Relaxed point defects in MgZnSi2N4 (P21)

Each is one defect in a periodic cell, named by the atoms that it adds and removes. Nearby atoms may have rearranged, and its site needn't be the most stable one. Unless it was free, the lattice is the bulk crystal's, which may come from another functional.

F in place of one N atom (FMg8N31Si16Zn8, charge +2), loosely relaxed in r2SCAN:
64
Lattice="6.3409 -5.0117 5.2517 6.3409 5.0117 5.2517 -6.3532 -5.0117 5.2444" pbc="T T T"
N 0.967 -0.454 2.066
N 2.537 1.744 2.862
Si 2.391 0.006 3.02
N -0.969 -2.985 3.205
N 2.21 -0.439 4.69
Mg 2.355 -2.546 4.82
Si 5.397 -2.407 4.785
Si -0.779 -2.502 4.886
Si 5.544 2.483 4.873
N 5.741 4.235 4.948
N -0.591 -0.775 4.956
N 5.762 -0.771 4.964
Si -5.513 -5.307 5.638
Si 0.797 -5.012 5.624
N 0.603 -3.285 5.553
Si 0.796 0.001 5.624
Mg 3.967 -5.077 5.705
Mg -2.343 -5.042 5.703
Mg 3.971 -0.014 5.713
N 4.195 -2.975 5.824
N -2.191 -2.948 5.821
N 4.159 2.061 5.828
N 0.971 -5.497 7.307
N 0.972 -0.484 7.308
N 7.324 -0.471 7.313
Zn 0.778 -2.53 7.431
Si -2.373 -2.491 7.491
Si 3.983 -2.504 7.506
Zn 7.109 2.437 7.476
Si 3.978 2.504 7.504
N -2.549 -5.779 7.623
N 3.794 -5.793 7.629
N 3.796 -0.779 7.621
Zn 7.139 -2.404 7.749
N 2.562 -3.287 8.111
N 2.546 1.728 8.142
N 8.897 1.745 8.143
Si 2.371 -5.017 8.25
Si 2.372 -0.002 8.234
Zn -0.765 -5.009 8.278
Zn 5.54 -5.039 8.34
Zn 5.55 0.001 8.335
Si 8.735 0.013 8.273
N -0.968 -8.001 8.432
N -0.983 -2.989 8.444
N 5.381 -2.994 8.452
N 2.191 -5.458 9.938
N 8.544 -0.45 9.939
N 2.205 -0.428 9.939
Mg 2.462 -7.517 10.024
Mg 2.401 -2.604 10.033
Mg 8.737 -2.552 10.092
Si 5.55 -2.503 10.149
N 5.747 -0.778 10.202
F 0.573 -8.283 10.656
N 0.603 -3.266 10.793
N 6.949 -3.28 10.794
Si 0.804 -4.999 10.881
Mg 3.985 -5.055 10.953
N 4.145 -2.955 11.067
Si 3.953 -2.499 12.728
Zn 7.137 -2.512 12.66
N 3.797 -5.775 12.879
Zn 5.57 -5.043 13.534

F in place of one N atom (FMg8N31Si16Zn8, charge -2), loosely relaxed in r2SCAN:
64
Lattice="6.3409 -5.0117 5.2517 6.3409 5.0117 5.2517 -6.3532 -5.0117 5.2444" pbc="T T T"
N 1.056 -0.413 2.034
Si 2.443 0.08 3.008
N 2.624 1.815 3.014
N 2.22 -0.436 4.676
Mg 2.269 -2.539 4.843
Si -1.063 -2.43 4.793
Si 5.588 -2.494 4.868
N -0.577 -0.692 4.881
N 5.77 -0.767 4.98
Si 5.582 2.529 4.968
N 5.755 4.265 5.027
N 0.41 -3.267 5.532
Si -5.485 -4.996 5.586
Si 0.708 -4.964 5.635
Si 0.804 0.018 5.579
Mg 3.972 -5.028 5.687
Mg 3.987 -0.01 5.678
N 4.159 -2.939 5.772
N 4.148 2.079 5.836
F -3.32 -3.935 5.952
N 0.959 -0.483 7.248
N 0.945 -5.491 7.309
N 7.365 -0.486 7.323
Zn 0.671 -2.508 7.386
Si 3.989 -2.51 7.45
Zn 7.226 -2.542 7.415
Zn 7.204 2.569 7.405
Si -2.248 -2.392 7.527
Si 4.013 2.49 7.531
N 3.78 -5.791 7.596
N 3.813 -0.785 7.584
N -2.502 -5.797 7.675
N 2.549 -3.296 8.028
N 2.551 1.68 8.088
Si 2.372 -5.016 8.228
Si 2.362 -0.054 8.208
N 8.897 1.783 8.17
Zn -0.775 -4.981 8.336
Zn 5.589 -5.037 8.263
Zn 5.584 0.037 8.298
Si 8.712 0.061 8.32
N 5.524 2.052 8.279
N -0.939 -7.991 8.435
N 5.382 -2.988 8.41
N -0.916 -2.976 8.574
N 2.092 -0.67 9.791
N 2.216 -5.405 9.935
Mg 2.576 -7.551 10.03
Mg 2.336 -2.707 9.969
N 8.492 -0.357 9.995
Si 5.572 -2.529 10.091
Mg 8.731 -2.466 10.116
N 5.734 -0.801 10.161
N 0.635 -8.269 10.739
N 0.623 -3.293 10.826
N 6.956 -3.26 10.789
Si 0.807 -5.01 10.895
Mg 3.879 -0.489 10.877
Mg 4.012 -5.143 11.014
N 4.138 -2.905 11.063
Zn 7.142 -2.527 12.689
Si 3.983 -2.505 12.787
N 3.82 -5.65 13.041
Zn 5.626 -5.017 13.613

F in place of one N atom (FMg8N31Si16Zn8, charge -1, atomic moments summing to 0.5 μB), loosely relaxed in r2SCAN:
64
Lattice="6.3409 -5.0117 5.2517 6.3409 5.0117 5.2517 -6.3532 -5.0117 5.2444" pbc="T T T"
N 1.04 -0.437 2.036
N 2.658 1.791 2.92
Si 2.441 0.054 2.994
N -0.942 -2.964 3.193
N 2.234 -0.418 4.67
Mg 2.315 -2.531 4.821
Si 5.575 -2.507 4.869
N -0.551 -0.654 4.9
Si -0.968 -2.366 4.953
N 5.762 -0.778 4.965
Si 5.564 2.524 4.958
N 5.715 4.258 5.006
N 0.493 -3.25 5.545
Si -5.527 -5.022 5.586
Si 0.746 -4.965 5.623
Si 0.834 0.048 5.59
Mg 3.959 -5.021 5.711
Mg 3.992 -0.028 5.692
F -3.133 -3.85 5.792
N 4.155 -2.934 5.791
N 4.144 2.065 5.85
N 0.958 -5.487 7.298
N 0.972 -0.467 7.254
N 7.339 -0.496 7.321
Zn 0.748 -2.503 7.412
Zn 7.208 -2.548 7.413
Si 3.992 -2.499 7.47
Si -2.213 -2.448 7.48
Si 3.977 2.495 7.532
Zn 7.129 2.533 7.49
N 3.781 -5.789 7.62
N 3.81 -0.773 7.61
N -2.511 -5.81 7.659
N 2.56 -3.287 8.059
N 2.543 1.698 8.135
N 8.899 1.748 8.147
Si 2.366 -5.004 8.229
Si 2.358 -0.045 8.238
Zn -0.771 -5.005 8.318
Zn 5.59 -5.028 8.271
Zn 5.574 0.033 8.321
Si 8.72 0.021 8.278
N -0.95 -8.011 8.435
N 5.395 -2.982 8.415
N -0.897 -2.982 8.545
N 2.073 -0.668 9.819
N 2.184 -5.373 9.933
Mg 2.431 -7.498 10.02
Mg 2.306 -2.711 10.002
N 8.522 -0.387 9.961
Si 5.591 -2.51 10.092
Mg 8.754 -2.488 10.06
N 5.747 -0.781 10.175
N 0.621 -8.292 10.752
N 6.984 -3.235 10.784
Mg 4.005 -5.069 10.94
Si 0.775 -5.003 10.902
N 0.578 -3.284 10.879
Mg 3.865 -0.532 10.875
N 4.147 -2.894 11.049
Zn 7.135 -2.522 12.683
Si 3.981 -2.518 12.776
N 3.807 -5.725 12.904
Zn 5.598 -5.038 13.581

F in place of one N atom (FMg8N31Si16Zn8, charge +1, atomic moments summing to 0.5 μB), loosely relaxed in r2SCAN:
64
Lattice="6.3409 -5.0117 5.2517 6.3409 5.0117 5.2517 -6.3532 -5.0117 5.2444" pbc="T T T"
N 0.971 -0.456 2.074
Si 2.352 0.007 3.046
N 2.508 1.747 2.965
Si -0.664 -2.505 4.67
N 2.148 -0.472 4.71
Mg 2.364 -2.563 4.847
Si 5.542 -2.495 4.899
Si 5.56 2.512 4.922
N -0.668 -0.825 4.962
N 5.741 -0.77 4.981
N 5.74 4.241 4.995
F -2.194 -3.274 5.157
Si -5.565 -4.999 5.639
Si 0.761 -5.03 5.644
N 0.532 -3.297 5.55
Si 0.75 -0.025 5.645
Mg -2.404 -5.253 5.686
Mg 3.964 -5.048 5.702
Mg 3.952 -0.047 5.698
N 4.14 -2.951 5.826
N 4.126 2.056 5.795
N 0.941 -5.496 7.322
N 0.939 -0.493 7.32
N 7.32 -0.479 7.324
Zn 0.73 -2.522 7.449
Zn 7.181 2.521 7.379
Si 3.949 -2.512 7.498
Zn 7.102 -2.516 7.459
Si 3.961 2.507 7.455
N 3.776 -5.793 7.624
N 3.776 -0.779 7.631
N -2.57 -5.764 7.654
Si -2.412 -2.437 7.696
N 2.518 -3.288 8.111
N 2.539 1.729 8.099
N 8.877 1.757 8.166
Zn -0.795 -5.023 8.344
Si 2.356 -5.019 8.259
Zn 5.538 -5.017 8.297
Si 2.353 -0.003 8.252
Zn 5.561 -0.041 8.288
Si 8.684 0.033 8.301
N 5.435 2.034 8.306
N -0.986 -7.986 8.461
N -0.968 -2.986 8.498
N 5.341 -2.996 8.456
N 2.168 -0.437 9.936
Mg 2.281 -7.549 9.99
N 2.2 -5.47 9.951
Mg 2.336 -2.555 10.023
N 8.512 -0.425 9.971
Si 5.526 -2.516 10.128
Mg 8.657 -2.533 10.13
N 5.734 -0.788 10.193
N 0.585 -8.282 10.812
N 0.603 -3.287 10.793
N 6.887 -3.314 10.815
Si 0.783 -5.013 10.889
Mg 3.943 -5.018 11.002
N 4.106 -2.903 11.081
Zn 7.083 -2.529 12.688
Si 3.949 -2.492 12.779
N 3.782 -5.724 12.957
Zn 5.572 -5.007 13.612

F in place of one N atom (FMg8N31Si16Zn8), relaxed in r2SCAN:
64
Lattice="6.3409 -5.0117 5.2517 6.3409 5.0117 5.2517 -6.3532 -5.0117 5.2444" pbc="T T T"
N 1.067 -0.393 2.045
Si 2.523 0.158 2.955
N -0.933 -2.951 3.159
N 2.249 -0.319 4.654
Si -0.75 -2.489 4.843
Mg 2.385 -2.471 4.759
Si 5.544 -2.499 4.847
N -0.565 -0.762 4.933
N 5.765 -0.77 4.947
Si 5.587 2.521 4.871
N 5.769 4.251 4.967
N 0.634 -3.268 5.514
Si -5.527 -4.985 5.612
Si 0.799 -5.001 5.618
Si 0.809 0.04 5.615
Mg -2.364 -5.068 5.693
Mg 3.987 -5.023 5.682
Mg 4.006 -0.012 5.688
N -2.154 -2.974 5.754
N 4.143 -2.921 5.808
N 4.173 2.084 5.801
N 0.986 -5.498 7.295
Zn 6.767 -2.353 7.282
N 0.992 -0.48 7.286
N 7.296 -0.449 7.296
Zn 0.789 -2.51 7.403
Zn 7.183 2.543 7.426
Si -2.337 -2.692 7.477
Si 3.922 -2.492 7.491
Si 3.999 2.534 7.483
N -2.498 -5.844 7.613
N 3.813 -5.76 7.61
N 3.796 -0.755 7.604
N 2.515 -3.27 8.114
N 8.907 1.685 8.134
N 2.568 1.755 8.106
Si 2.38 -5.004 8.246
Si 2.381 0.021 8.237
Zn -0.753 -5.05 8.298
Zn 5.614 -5.004 8.299
Si 8.712 -0.052 8.267
Zn 5.551 0.027 8.327
N -0.986 -8.055 8.447
N -0.894 -3.004 8.442
N 5.277 -2.984 8.464
F 7.924 -3.098 8.63
N 2.204 -5.452 9.925
N 2.205 -0.421 9.913
Mg 2.39 -7.554 10.043
Mg 2.372 -2.537 10.035
N 8.544 -0.452 9.953
Si 5.525 -2.504 10.143
N 5.746 -0.77 10.194
Mg 8.659 -2.496 10.262
N 0.599 -8.265 10.768
N 0.618 -3.257 10.797
Si 0.802 -4.984 10.857
N 6.868 -3.268 10.904
Mg 3.981 -5.1 10.962
N 4.119 -2.979 11.058
Si 3.967 -2.552 12.735
Zn 7.087 -2.52 12.74
N 3.742 -5.928 12.886
Zn 5.55 -5.093 13.548

F in place of one N atom (FMg8N31Si16Zn8, charge +2), loosely relaxed in HSE06:
64
Lattice="6.3409 -5.0117 5.2517 6.3409 5.0117 5.2517 -6.3532 -5.0117 5.2444" pbc="T T T"
N 0.959 -0.481 2.057
N 2.522 1.723 2.888
Si 2.346 -0.022 3.023
N -1 -3.004 3.173
Si -0.544 -2.428 4.675
N 2.159 -0.458 4.693
Mg 2.405 -2.561 4.817
Si 5.535 -2.51 4.892
Si 5.543 2.501 4.901
N -0.64 -0.781 4.966
N 5.738 -0.786 4.96
N 5.734 4.224 4.959
N 0.575 -3.293 5.549
Si -5.577 -5.013 5.62
Si 0.788 -5.037 5.616
Si 0.78 0.004 5.643
Mg -2.408 -5.318 5.691
Mg 3.966 -5.052 5.697
Mg 3.961 -0.057 5.698
N 4.14 -2.954 5.829
N 4.127 2.053 5.808
F -2.27 -3 5.888
N 0.958 -5.488 7.295
N 0.953 -0.479 7.31
N 7.303 -0.479 7.299
Zn 0.774 -2.51 7.441
Zn 7.076 -2.515 7.435
Zn 7.164 2.489 7.372
Si 3.95 -2.509 7.498
Si 3.938 2.513 7.472
N 3.779 -5.79 7.62
N 3.772 -0.779 7.629
N -2.575 -5.786 7.653
Si -2.429 -2.46 7.726
N 2.526 -3.288 8.117
N 2.539 1.732 8.131
N 8.884 1.721 8.134
Si 2.358 -5.016 8.247
Zn -0.783 -5.06 8.323
Zn 5.538 -5.001 8.279
Zn 5.55 -0.055 8.298
Si 2.358 -0.001 8.254
Si 8.681 -0.001 8.255
N -0.989 -2.995 8.443
N -0.996 -8.003 8.455
N 5.345 -2.985 8.456
N 2.194 -5.464 9.936
N 2.176 -0.426 9.937
N 8.531 -0.446 9.929
Mg 2.247 -7.535 9.994
Mg 2.325 -2.554 10.02
Mg 8.662 -2.553 10.109
Si 5.538 -2.505 10.123
N 5.739 -0.775 10.196
N 0.573 -8.301 10.805
N 0.58 -3.296 10.778
N 6.902 -3.295 10.808
Si 0.771 -5.023 10.865
Mg 3.944 -4.975 10.936
N 4.111 -2.882 11.066
Zn 7.082 -2.524 12.687
N 3.763 -5.796 12.84
Si 3.952 -2.508 12.768
Zn 5.564 -5.019 13.581

F in place of one N atom (FMg8N31Si16Zn8, charge +1, atomic moments summing to 0.5 μB), relaxed in HSE06:
64
Lattice="6.3409 -5.0117 5.2517 6.3409 5.0117 5.2517 -6.3532 -5.0117 5.2444" pbc="T T T"
N 0.974 -0.449 2.068
Si 2.351 0.005 3.045
N 2.513 1.744 2.968
Si -0.665 -2.503 4.676
N 2.151 -0.473 4.707
Mg 2.366 -2.564 4.846
Si 5.542 -2.496 4.903
Si 5.559 2.509 4.925
N -0.667 -0.825 4.969
N 5.74 -0.772 4.986
N 5.739 4.236 5
F -2.192 -3.26 5.163
N 0.533 -3.301 5.547
Si -5.566 -5 5.635
Si 0.762 -5.031 5.637
Si 0.753 -0.027 5.64
Mg -2.406 -5.254 5.687
Mg 3.962 -5.048 5.704
Mg 3.951 -0.046 5.701
N 4.142 -2.95 5.831
N 4.126 2.059 5.799
N 0.945 -5.49 7.315
N 0.943 -0.487 7.315
N 7.325 -0.475 7.316
Zn 0.728 -2.522 7.445
Zn 7.182 2.521 7.377
Si 3.95 -2.511 7.501
Zn 7.105 -2.517 7.457
Si 3.963 2.507 7.458
N 3.773 -5.796 7.624
N 3.773 -0.78 7.633
N -2.572 -5.767 7.656
Si -2.413 -2.443 7.694
N 2.52 -3.289 8.11
N 2.543 1.727 8.097
Si 2.352 -0.003 8.249
N 8.881 1.751 8.165
Zn -0.794 -5.025 8.345
Si 2.356 -5.018 8.255
Zn 5.537 -5.019 8.301
Zn 5.562 -0.04 8.29
Si 8.684 0.03 8.299
N 5.434 2.041 8.312
N -0.989 -7.981 8.467
N -0.974 -2.981 8.502
N 5.338 -2.991 8.46
N 2.199 -5.465 9.945
N 2.168 -0.432 9.933
Mg 2.278 -7.544 9.984
Mg 2.337 -2.553 10.021
N 8.512 -0.426 9.968
Si 5.524 -2.519 10.132
Mg 8.655 -2.535 10.132
N 5.732 -0.792 10.197
N 0.586 -8.285 10.808
N 0.603 -3.29 10.788
N 6.885 -3.318 10.812
Si 0.784 -5.014 10.884
Mg 3.941 -5.018 11.003
N 4.106 -2.902 11.085
Zn 7.082 -2.529 12.686
Si 3.95 -2.494 12.782
N 3.778 -5.733 12.957
Zn 5.57 -5.008 13.615

F in place of one N atom (FMg8N31Si16Zn8), relaxed in HSE06:
64
Lattice="6.3409 -5.0117 5.2517 6.3409 5.0117 5.2517 -6.3532 -5.0117 5.2444" pbc="T T T"
N 0.998 -0.446 2.054
N 2.65 1.777 2.778
Si 2.407 0.049 2.981
N -1.01 -2.917 3.279
N 2.204 -0.393 4.665
Mg 2.325 -2.513 4.825
Si 5.539 -2.499 4.893
N -0.609 -0.716 4.945
Si 5.54 2.516 4.939
Si -0.865 -2.446 5.031
N 5.749 -0.776 4.979
N 5.691 4.246 5.008
F -2.551 -3.701 5.139
Si -5.58 -5.031 5.615
Si 0.768 -5.008 5.642
N 0.544 -3.283 5.585
Si 0.796 0.031 5.602
Mg 3.94 -5.027 5.725
Mg 3.971 -0.043 5.721
N 4.125 -2.924 5.82
N 4.137 2.05 5.85
N 0.955 -5.482 7.323
N 0.96 -0.471 7.271
N 7.317 -0.466 7.338
Zn 7.147 -2.517 7.43
Zn 0.779 -2.51 7.461
Si 3.97 -2.498 7.504
Si -2.231 -2.383 7.454
Si 3.945 2.503 7.524
Zn 7.082 2.524 7.503
N -2.542 -5.786 7.643
N 3.765 -5.789 7.638
N 3.784 -0.771 7.654
N 2.552 -3.294 8.122
N 2.499 1.721 8.101
N 8.875 1.762 8.155
Zn -0.788 -5.003 8.33
Si 2.358 -5.016 8.266
Zn 5.561 -5.038 8.305
Si 2.337 -0.017 8.255
Si 8.701 0.035 8.298
N 5.371 -2.985 8.439
Zn 5.549 0.046 8.358
N -0.984 -7.987 8.457
N -0.938 -2.959 8.505
N 2.072 -0.575 9.881
Mg 2.279 -7.558 10.002
N 2.193 -5.443 9.967
Mg 2.29 -2.64 10.038
Mg 8.745 -2.539 10.015
N 8.524 -0.42 9.966
Si 5.575 -2.508 10.107
N 5.76 -0.795 10.197
N 0.574 -8.307 10.787
N 6.957 -3.261 10.776
Si 0.768 -5.007 10.912
N 0.56 -3.286 10.863
Mg 3.878 -0.488 10.882
Mg 3.977 -5.003 10.982
N 4.126 -2.875 11.061
Zn 7.099 -2.513 12.663
Si 3.957 -2.502 12.781
N 3.792 -5.693 12.923
Zn 5.586 -5.011 13.603

F in place of one N atom (FMg8N31Si16Zn8, charge -1, atomic moments summing to 0.5 μB), relaxed in HSE06:
64
Lattice="6.3409 -5.0117 5.2517 6.3409 5.0117 5.2517 -6.3532 -5.0117 5.2444" pbc="T T T"
N 1.045 -0.431 2.031
N 2.66 1.791 2.918
Si 2.441 0.056 2.991
N -0.939 -2.957 3.193
N 2.234 -0.414 4.666
Mg 2.315 -2.529 4.823
Si 5.575 -2.507 4.876
Si -0.972 -2.378 4.949
N -0.553 -0.667 4.905
N 5.761 -0.78 4.971
Si 5.564 2.525 4.961
N 5.717 4.258 5.014
N 0.488 -3.253 5.541
Si -5.523 -5.02 5.582
Si 0.744 -4.967 5.62
Si 0.832 0.045 5.584
Mg 3.957 -5.02 5.712
Mg 3.99 -0.026 5.694
F -3.122 -3.85 5.781
N 4.155 -2.931 5.796
N 4.145 2.069 5.852
N 0.974 -0.461 7.248
N 0.959 -5.48 7.294
N 7.343 -0.488 7.315
Zn 0.746 -2.503 7.411
Zn 7.207 -2.546 7.41
Si 3.993 -2.499 7.473
Si -2.218 -2.444 7.485
Si 3.981 2.495 7.534
Zn 7.133 2.534 7.481
N 3.779 -5.793 7.622
N 3.807 -0.775 7.611
N -2.515 -5.815 7.663
N 2.563 -3.291 8.057
N 2.548 1.696 8.131
N 8.9 1.747 8.149
Si 2.365 -5.005 8.226
Si 2.357 -0.045 8.234
Zn -0.772 -5.006 8.322
Zn 5.59 -5.029 8.275
Zn 5.573 0.033 8.324
Si 8.718 0.023 8.278
N -0.952 -8.004 8.443
N 5.392 -2.978 8.42
N -0.907 -2.974 8.549
N 2.071 -0.668 9.814
N 2.185 -5.372 9.928
Mg 2.437 -7.499 10.018
Mg 2.309 -2.711 9.999
N 8.519 -0.384 9.958
Si 5.591 -2.515 10.096
Mg 8.753 -2.488 10.06
N 5.747 -0.788 10.179
N 0.622 -8.292 10.748
N 6.984 -3.24 10.782
Mg 4.003 -5.072 10.944
Si 0.778 -5.004 10.897
N 0.579 -3.287 10.871
Mg 3.863 -0.534 10.877
N 4.147 -2.89 11.055
Zn 7.137 -2.522 12.683
Si 3.981 -2.521 12.781
N 3.804 -5.725 12.912
Zn 5.598 -5.035 13.587

F in place of one N atom (FMg8N31Si16Zn8, charge -2), relaxed in HSE06:
64
Lattice="6.3409 -5.0117 5.2517 6.3409 5.0117 5.2517 -6.3532 -5.0117 5.2444" pbc="T T T"
N 1.06 -0.407 2.03
Si 2.444 0.08 3.006
N 2.63 1.812 3.009
N 2.221 -0.432 4.674
Mg 2.272 -2.537 4.844
Si -1.067 -2.435 4.79
Si 5.587 -2.495 4.875
N -0.575 -0.703 4.886
N 5.77 -0.77 4.986
Si 5.584 2.529 4.97
N 5.756 4.263 5.037
N 0.407 -3.264 5.523
Si -5.483 -4.993 5.582
Si 0.707 -4.961 5.633
Si 0.804 0.019 5.573
Mg 3.969 -5.026 5.686
Mg 3.986 -0.008 5.679
N 4.158 -2.936 5.779
N 4.148 2.083 5.836
F -3.315 -3.935 5.943
N 0.962 -0.475 7.241
N 0.945 -5.483 7.304
N 7.37 -0.48 7.317
Zn 0.667 -2.506 7.383
Zn 7.228 -2.541 7.412
Zn 7.203 2.568 7.406
Si 3.989 -2.51 7.455
Si -2.248 -2.395 7.516
Si 4.013 2.489 7.527
N 3.78 -5.795 7.595
N 3.81 -0.787 7.585
N -2.507 -5.804 7.679
N 2.552 -3.299 8.026
N 2.559 1.676 8.088
Si 2.372 -5.017 8.222
Si 2.361 -0.056 8.206
N 8.898 1.78 8.173
Zn -0.777 -4.981 8.339
Zn 5.588 -5.036 8.268
Zn 5.584 0.034 8.299
Si 8.712 0.06 8.319
N 5.517 2.056 8.283
N -0.94 -7.987 8.444
N 5.379 -2.983 8.416
N -0.924 -2.968 8.577
N 2.091 -0.669 9.788
N 2.215 -5.399 9.929
Mg 2.581 -7.547 10.029
Mg 2.338 -2.709 9.967
N 8.487 -0.356 9.992
Si 5.571 -2.532 10.097
Mg 8.732 -2.466 10.109
N 5.734 -0.804 10.167
N 0.636 -8.27 10.737
N 0.623 -3.295 10.825
N 6.959 -3.261 10.789
Si 0.809 -5.01 10.891
Mg 3.876 -0.494 10.881
Mg 4.011 -5.15 11.016
N 4.139 -2.902 11.069
Zn 7.144 -2.527 12.691
Si 3.984 -2.51 12.792
N 3.817 -5.655 13.046
Zn 5.625 -5.018 13.619
